Relaxed surfaces of FeMg2Ti3N6 (C2/m)

Miller indices refer to the conventional cell with roughly a = 5.2 Å, b = 9.0 Å, c = 5.2 Å, beta = 109.3°. A slab's termination, or an adsorbate's site, needn't be the most stable one. Unless it was free, the lattice is the bulk crystal's, which may come from another functional.

A (131) slab with H added as an adsorbate (8 Fe, 1 H, 16 Mg, 48 N and 24 Ti atoms, net moment 0.2 μB), relaxed in RPBE with the first 48 atoms held:
97
Lattice="6.8213 0 0 -1.2723 16.3627 0 0 0 21.2827" pbc="T T F"
N 1.641 1.654 6.093
Mg 2.395 3.733 6.091
N 0.287 4.397 6.104
Mg 1.028 6.521 6.078
N 5.75 7.125 6.095
N 4.416 9.836 6.093
Mg 5.169 11.915 6.091
N 3.061 12.578 6.104
Mg 3.803 14.703 6.078
N 1.703 15.306 6.095
N 5.823 0.435 6.203
N 4.534 3.124 6.195
N 3.174 5.859 6.208
N 1.776 8.617 6.203
N 0.487 11.306 6.195
N -0.873 14.04 6.208
Fe 3.839 1.121 6.346
Ti 6.554 2.377 6.313
Ti 5.236 5.082 6.313
Ti 3.96 7.864 6.274
Fe -0.207 9.302 6.346
Ti 2.508 10.558 6.313
Ti 1.189 13.263 6.313
Ti -0.087 16.045 6.274
N 6.467 2.353 8.24
N 5.119 5.092 8.245
Ti 3.026 5.783 8.186
N 3.77 7.813 8.247
N 2.421 10.534 8.24
N 1.072 13.273 8.245
Ti -1.021 13.964 8.186
N -0.276 15.994 8.247
Ti 5.792 0.3 8.268
Mg 1.739 1.722 8.348
Ti 4.409 3.094 8.325
Fe 0.496 4.491 8.321
Ti 1.746 8.481 8.268
Mg 4.513 9.903 8.348
Ti 0.362 11.275 8.325
Fe 3.271 12.672 8.321
N 3.823 1.06 8.388
N 2.491 3.789 8.354
N 1.147 6.538 8.356
Mg 5.87 7.157 8.35
N -0.224 9.241 8.388
N 5.266 11.97 8.354
N 3.922 14.72 8.356
Mg 1.823 15.338 8.35
N 5.78 0.353 10.436
Ti 3.858 1.054 10.449
Mg 6.535 2.409 10.428
N 4.454 3.082 10.391
Mg 5.182 5.154 10.421
N 3.084 5.779 10.431
Fe 3.712 7.817 10.444
Ti -0.169 9.218 10.441
Mg 2.484 10.606 10.45
N 0.416 11.267 10.396
Mg 1.137 13.353 10.43
N -0.967 13.97 10.423
Fe -0.325 16.008 10.43
N 1.812 1.781 10.54
Ti 2.485 3.847 10.499
N 0.461 4.492 10.529
N 5.948 7.205 10.534
N 1.736 8.554 10.451
Ti 5.278 12.028 10.534
Ti 3.979 14.742 10.512
N 1.883 15.413 10.528
Ti 1.201 6.538 10.571
N 4.572 9.95 10.57
N 3.228 12.684 10.56
Fe 4.417 3.046 12.429
Fe 0.325 11.344 12.429
Ti 1.726 1.747 12.461
Ti 0.311 4.405 12.489
Ti 5.837 7.133 12.461
Ti 4.625 9.827 12.476
Ti 3.14 12.776 12.489
Ti 1.759 15.436 12.457
N 3.728 1.019 12.588
N 2.414 3.725 12.59
N 1.04 6.479 12.572
N -0.324 9.218 12.594
N 5.183 11.929 12.6
N 3.822 14.653 12.588
Mg 5.869 0.412 12.682
N -0.189 2.48 12.679
N 5.296 5.195 12.679
Mg 3.185 5.811 12.699
N 3.95 7.921 12.689
Mg 1.808 8.564 12.677
N 1.252 13.365 12.687
Mg -0.845 14.025 12.7
N -0.111 16.106 12.687
N 2.544 10.632 12.881
H 2.421 10.721 13.902

A (131) slab with OH added as an adsorbate (8 Fe, 1 H, 16 Mg, 48 N, 1 O and 24 Ti atoms, net moment 0.1 μB), relaxed in RPBE with the first 48 atoms held:
98
Lattice="6.8213 0 0 -1.2723 16.3627 0 0 0 21.2827" pbc="T T F"
N 1.641 1.654 6.093
Mg 2.395 3.733 6.091
N 0.287 4.397 6.104
Mg 1.028 6.521 6.078
N 5.75 7.125 6.095
N 4.416 9.836 6.093
Mg 5.169 11.915 6.091
N 3.061 12.578 6.104
Mg 3.803 14.703 6.078
N 1.703 15.306 6.095
N 5.823 0.435 6.203
N 4.534 3.124 6.195
N 3.174 5.859 6.208
N 1.776 8.617 6.203
N 0.487 11.306 6.195
N -0.873 14.04 6.208
Fe 3.839 1.121 6.346
Ti 6.554 2.377 6.313
Ti 5.236 5.082 6.313
Ti 3.96 7.864 6.274
Fe -0.207 9.302 6.346
Ti 2.508 10.558 6.313
Ti 1.189 13.263 6.313
Ti -0.087 16.045 6.274
N 6.467 2.353 8.24
N 5.119 5.092 8.245
Ti 3.026 5.783 8.186
N 3.77 7.813 8.247
N 2.421 10.534 8.24
N 1.072 13.273 8.245
Ti -1.021 13.964 8.186
N -0.276 15.994 8.247
Ti 5.792 0.3 8.268
Mg 1.739 1.722 8.348
Ti 4.409 3.094 8.325
Fe 0.496 4.491 8.321
Ti 1.746 8.481 8.268
Mg 4.513 9.903 8.348
Ti 0.362 11.275 8.325
Fe 3.271 12.672 8.321
N 3.823 1.06 8.388
N 2.491 3.789 8.354
N 1.147 6.538 8.356
Mg 5.87 7.157 8.35
N -0.224 9.241 8.388
N 5.266 11.97 8.354
N 3.922 14.72 8.356
Mg 1.823 15.338 8.35
N 5.791 0.348 10.423
N 4.464 3.074 10.394
N 0.51 4.525 10.444
N 1.735 8.532 10.419
Mg 2.489 10.599 10.433
N 0.404 11.261 10.396
Mg 1.131 13.349 10.43
N -0.966 13.967 10.423
Ti 3.882 1.06 10.457
N 1.807 1.784 10.546
Mg 6.553 2.464 10.458
Ti 2.425 3.863 10.546
Mg 5.204 5.14 10.484
N 3.076 5.787 10.45
N 5.921 7.229 10.546
Fe 3.727 7.824 10.476
Ti -0.16 9.223 10.453
N 4.577 9.971 10.541
Ti 5.256 12.017 10.516
N 3.233 12.692 10.531
N 1.884 15.411 10.535
Fe -0.311 16.021 10.466
Ti 1.154 6.462 10.625
Ti 3.977 14.719 10.594
Fe 0.402 11.199 12.439
Ti 1.727 1.771 12.463
Fe 4.485 2.966 12.45
Ti 5.821 7.268 12.48
Ti 4.489 9.948 12.465
Ti 3.036 12.644 12.508
Ti 1.767 15.427 12.464
N 3.748 0.998 12.585
N 2.537 3.649 12.56
N 1.029 6.497 12.576
N -0.31 9.205 12.583
N 5.233 11.885 12.57
N 3.83 14.639 12.572
Mg 5.888 0.397 12.69
N 6.603 2.488 12.678
N 5.277 5.212 12.726
Mg 3.184 5.794 12.738
N 3.934 7.938 12.671
Mg 1.827 8.581 12.691
N 2.578 10.673 12.687
N 1.251 13.374 12.683
Mg -0.847 13.977 12.701
N -0.105 16.104 12.674
Ti 0.196 4.498 12.975
O 0.501 4.562 14.831
H 1.078 3.903 15.244

A (131) slab (8 Fe, 16 Mg, 48 N and 24 Ti atoms), relaxed in RPBE with the first 48 atoms held:
96
Lattice="6.8213 0 0 -1.2723 16.3627 0 0 0 21.2827" pbc="T T F"
N 1.641 1.654 6.093
Mg 2.395 3.733 6.091
N 0.287 4.397 6.104
Mg 1.028 6.521 6.078
N 5.75 7.125 6.095
N 4.416 9.836 6.093
Mg 5.169 11.915 6.091
N 3.061 12.578 6.104
Mg 3.803 14.703 6.078
N 1.703 15.306 6.095
N 5.823 0.435 6.203
N 4.534 3.124 6.195
N 3.174 5.859 6.208
N 1.776 8.617 6.203
N 0.487 11.306 6.195
N -0.873 14.04 6.208
Fe 3.839 1.121 6.346
Ti 6.554 2.377 6.313
Ti 5.236 5.082 6.313
Ti 3.96 7.864 6.274
Fe -0.207 9.302 6.346
Ti 2.508 10.558 6.313
Ti 1.189 13.263 6.313
Ti -0.087 16.045 6.274
N 6.467 2.353 8.24
N 5.119 5.092 8.245
Ti 3.026 5.783 8.186
N 3.77 7.813 8.247
N 2.421 10.534 8.24
N 1.072 13.273 8.245
Ti -1.021 13.964 8.186
N -0.276 15.994 8.247
Ti 5.792 0.3 8.268
Mg 1.739 1.722 8.348
Ti 4.409 3.094 8.325
Fe 0.496 4.491 8.321
Ti 1.746 8.481 8.268
Mg 4.513 9.903 8.348
Ti 0.362 11.275 8.325
Fe 3.271 12.672 8.321
N 3.823 1.06 8.388
N 2.491 3.789 8.354
N 1.147 6.538 8.356
Mg 5.87 7.157 8.35
N -0.224 9.241 8.388
N 5.266 11.97 8.354
N 3.922 14.72 8.356
Mg 1.823 15.338 8.35
N 5.786 0.352 10.428
Mg 6.539 2.418 10.436
N 4.455 3.08 10.395
Mg 5.181 5.167 10.433
N 3.085 5.783 10.427
N 1.74 8.534 10.428
Mg 2.492 10.6 10.435
N 0.408 11.263 10.394
Mg 1.134 13.348 10.432
N -0.963 13.964 10.427
Ti 3.87 1.045 10.458
N 1.811 1.79 10.544
Ti 2.486 3.84 10.518
N 0.461 4.51 10.535
N 5.932 7.231 10.538
Fe 3.734 7.83 10.464
Ti -0.177 9.227 10.458
N 4.585 9.971 10.544
Ti 5.26 12.019 10.513
N 3.234 12.691 10.535
N 1.885 15.411 10.538
Fe -0.314 16.01 10.465
Ti 1.206 6.539 10.595
Ti 3.981 14.719 10.593
Fe 4.455 3.015 12.438
Fe 0.395 11.202 12.435
Ti 1.725 1.766 12.469
Ti 0.268 4.464 12.507
Ti 5.815 7.243 12.469
Ti 4.497 9.947 12.469
Ti 3.045 12.641 12.506
Ti 1.77 15.424 12.469
N 3.744 1.013 12.587
N 2.456 3.703 12.576
N 1.057 6.46 12.575
N -0.301 9.196 12.587
N 5.231 11.885 12.579
N 3.831 14.643 12.575
Mg 5.885 0.402 12.691
N -0.187 2.485 12.691
N 5.302 5.195 12.688
Mg 3.201 5.799 12.704
N 3.943 7.924 12.677
Mg 1.837 8.588 12.691
N 2.59 10.667 12.689
N 1.255 13.373 12.686
Mg -0.845 13.977 12.702
N -0.104 16.104 12.677
